Relaxed structures: In0.0625Al0.625Ga0.3125As0.9375P0.0625/InP on In0.5Ga0.5As(001)

Each layer is strained to the substrate's lattice, and an alloy is one quasirandom cell.

Bulk In0.0625Al0.625Ga0.3125As0.9375P0.0625, strained in its (001) plane (In0.0625Al0.625Ga0.3125As0.9375P0.0625), relaxed in r2SCAN+rVV10:
{"group": "Pm", "cell": {"a": 8.3, "b": 8.3, "c": 10.955, "beta": 90.0}, "sites": [["Al", "1a", 0.9943, 0, 0.0662], ["Al", "1b", 0.5012, 0.5, 0.0627], ["Al", "1b", 0.9991, 0.5, 0.0628], ["Al", "1b", 0.9997, 0.5, 0.5612], ["Al", "2c", 0.2481, 0.2509, 0.8155], ["Al", "2c", 0.2483, 0.2514, 0.3102], ["Al", "2c", 0.7516, 0.2461, 0.3072], ["As", "1a", 0.2383, 0, 0.6956], ["As", "1a", 0.2503, 0, 0.1876], ["As", "1a", 0.7606, 0, 0.6943], ["As", "1b", 0.2486, 0.5, 0.1851], ["As", "1b", 0.2501, 0.5, 0.688], ["As", "1b", 0.7503, 0.5, 0.6873], ["As", "1b", 0.7515, 0.5, 0.1863], ["As", "2c", 0.5008, 0.2604, 0.4283], ["As", "2c", 0.5009, 0.2492, 0.9385], ["As", "2c", 0.999, 0.249, 0.4357], ["As", "2c", 0.9994, 0.2504, 0.9414], ["Ga", "1a", 0.5058, 0, 0.0654], ["Ga", "1a", 0.9999, 0, 0.5627], ["Ga", "1b", 0.501, 0.5, 0.5611], ["Ga", "2c", 0.7519, 0.2516, 0.8149], ["In", "1a", 0.4991, 0, 0.5622], ["P", "1a", 0.75, 0, 0.188]]}

A superlattice of the two layers (17 Al, 22 As, 6 Ga, 25 In and 26 P atoms), relaxed in r2SCAN:
96
Lattice="8.3 0 0 0 8.3 0 0 0 34.1418" pbc="T T T"
Al 8.293 0 0.644
Al 4.156 0 0.682
Ga 4.194 4.15 0.729
Al 8.254 4.15 0.715
As 2.052 0 2.006
As 6.246 0 2.016
As 2.069 4.15 2.052
P 6.23 4.15 2.055
Al 2.056 2.059 3.384
Al 6.241 2.103 3.353
Al 2.056 6.241 3.384
Al 6.241 6.197 3.353
As 4.156 1.987 4.678
As 4.156 6.313 4.678
As 8.291 2.081 4.767
As 8.291 6.219 4.767
Ga 4.157 0 6.138
Al 8.297 0 6.142
In 4.141 4.15 6.151
Ga 8.299 4.15 6.159
As 2.074 0 7.53
As 6.228 0 7.522
As 1.976 4.15 7.62
As 6.313 4.15 7.605
Al 2.056 2.064 8.933
Ga 6.244 2.058 8.927
Al 2.056 6.236 8.933
Ga 6.244 6.242 8.927
As 4.156 2.078 10.276
As 8.296 2.062 10.321
As 4.156 6.222 10.276
As 8.296 6.238 10.321
Al 4.16 0 11.642
Al 8.293 0 11.679
Ga 4.199 4.15 11.66
Al 8.253 4.15 11.674
As 2.085 0 13.011
As 6.217 0 13.021
As 2.077 4.15 12.996
P 6.225 4.15 13
Al 6.22 2.126 14.33
Al 6.22 6.174 14.33
Al 2.083 2.082 14.365
Al 2.083 6.218 14.365
As 4.16 2.089 15.693
As 8.293 2.087 15.681
As 4.16 6.211 15.693
As 8.293 6.213 15.681
In 4.162 0 17.278
In 8.29 0 17.27
In 0.002 4.15 17.292
In 4.151 4.15 17.3
P 2.074 0 18.747
P 6.228 0 18.768
P 2.074 4.15 18.773
P 6.228 4.15 18.773
In 2.075 2.069 20.245
In 2.075 6.231 20.245
In 6.226 2.074 20.252
In 6.226 6.226 20.252
P 0.002 2.073 21.729
P 4.149 2.073 21.728
P 0.002 6.227 21.729
P 4.149 6.227 21.728
In 0 0 23.211
In 4.15 0 23.211
In 0.001 4.15 23.21
In 4.15 4.15 23.21
P 2.075 0 24.69
P 6.226 0 24.691
P 6.226 4.15 24.692
P 2.075 4.15 24.691
In 2.075 2.074 26.171
In 6.226 2.073 26.173
In 2.075 6.226 26.171
In 6.226 6.227 26.173
P 0.002 2.072 27.654
P 4.148 2.071 27.652
P 0.002 6.228 27.654
P 4.148 6.229 27.652
In 0.006 0 29.141
In 4.144 0 29.139
In 0.001 4.15 29.129
In 4.148 4.15 29.125
P 2.076 0 30.637
P 6.223 0 30.612
P 6.222 4.15 30.601
P 2.077 4.15 30.607
In 2.077 2.091 32.105
In 6.221 2.08 32.084
In 2.077 6.209 32.105
In 6.221 6.22 32.084
P 4.16 2.084 33.596
P 8.289 2.093 33.586
P 4.16 6.216 33.596
P 8.289 6.207 33.586
